Relaxed crystal structures

IrSbTe (P213), relaxed in r2SCAN+rVV10:
{"group": "P2_13", "cell": {"a": 6.424}, "sites": [["Ir", "4a", 0.0019, 0.0019, 0.0019], ["Sb", "4a", 0.627, 0.627, 0.627], ["Te", "4a", 0.3748, 0.3748, 0.3748]]}

ZrIrSb (F-43m), relaxed in r2SCAN+rVV10:
{"group": "F-43m", "cell": {"a": 6.311}, "sites": [["Zr", "4a", 0, 0, 0], ["Sb", "4b", 0.5, 0.5, 0.5], ["Ir", "4c", 0.25, 0.25, 0.25]]}

TaIrSn (F-43m), relaxed in r2SCAN+rVV10:
{"group": "F-43m", "cell": {"a": 6.176}, "sites": [["Ta", "4a", 0, 0, 0], ["Sn", "4b", 0.5, 0.5, 0.5], ["Ir", "4c", 0.25, 0.25, 0.25]]}

BaIrP (P213), relaxed in r2SCAN+rVV10:
{"group": "P2_13", "cell": {"a": 6.475}, "sites": [["Ba", "4a", 0.1296, 0.1296, 0.1296], ["Ir", "4a", 0.403, 0.403, 0.403], ["P", "4a", 0.8466, 0.8466, 0.8466]]}

ScIrTe (F-43m), relaxed in r2SCAN+rVV10:
{"group": "F-43m", "cell": {"a": 6.281}, "sites": [["Sc", "4a", 0, 0, 0], ["Te", "4b", 0.5, 0.5, 0.5], ["Ir", "4c", 0.25, 0.25, 0.25]]}

ThIrSb (F-43m), relaxed in r2SCAN+rVV10:
{"group": "F-43m", "cell": {"a": 6.713}, "sites": [["Th", "4a", 0, 0, 0], ["Sb", "4b", 0.5, 0.5, 0.5], ["Ir", "4c", 0.25, 0.25, 0.25]]}

IrSbS (Pmn21), relaxed in r2SCAN+rVV10:
{"group": "Pmn2_1", "cell": {"a": 3.852, "b": 4.941, "c": 6.055}, "sites": [["Ir", "2a", 0, 0.23, 0], ["Sb", "2a", 0, 0.4608, 0.3781], ["S", "2a", 0, 0.0495, 0.6279]]}

IrSbSe (Pmn21), relaxed in r2SCAN+rVV10:
{"group": "Pmn2_1", "cell": {"a": 3.928, "b": 5.097, "c": 6.204}, "sites": [["Ir", "2a", 0, 0.2425, 0], ["Sb", "2a", 0, 0.4667, 0.3715], ["Se", "2a", 0, 0.0447, 0.6267]]}

IrSbTe (Pmn21), relaxed in r2SCAN+rVV10:
{"group": "Pmn2_1", "cell": {"a": 4.056, "b": 6.429, "c": 5.286}, "sites": [["Ir", "2a", 0, 0.2521, 0], ["Sb", "2a", 0, 0.6146, 0.2267], ["Te", "2a", 0, 0.8781, 0.7905]]}

IrAsSe (Pmn21), relaxed in r2SCAN+rVV10:
{"group": "Pmn2_1", "cell": {"a": 3.776, "b": 5.98, "c": 4.839}, "sites": [["Ir", "2a", 0, 0.2564, 0], ["As", "2a", 0, 0.6216, 0.2187], ["Se", "2a", 0, 0.8702, 0.8084]]}

IrPSe (Pmn21), relaxed in r2SCAN+rVV10:
{"group": "Pmn2_1", "cell": {"a": 3.669, "b": 5.875, "c": 4.71}, "sites": [["Ir", "2a", 0, 0.2694, 0], ["P", "2a", 0, 0.6208, 0.2219], ["Se", "2a", 0, 0.865, 0.8252]]}

IrAsSe (Pmn21), relaxed in r2SCAN:
{"group": "Pmn2_1", "cell": {"a": 3.788, "b": 5.996, "c": 4.857}, "sites": [["Ir", "2a", 0, 0.2568, 0], ["As", "2a", 0, 0.6216, 0.219], ["Se", "2a", 0, 0.87, 0.8084]]}
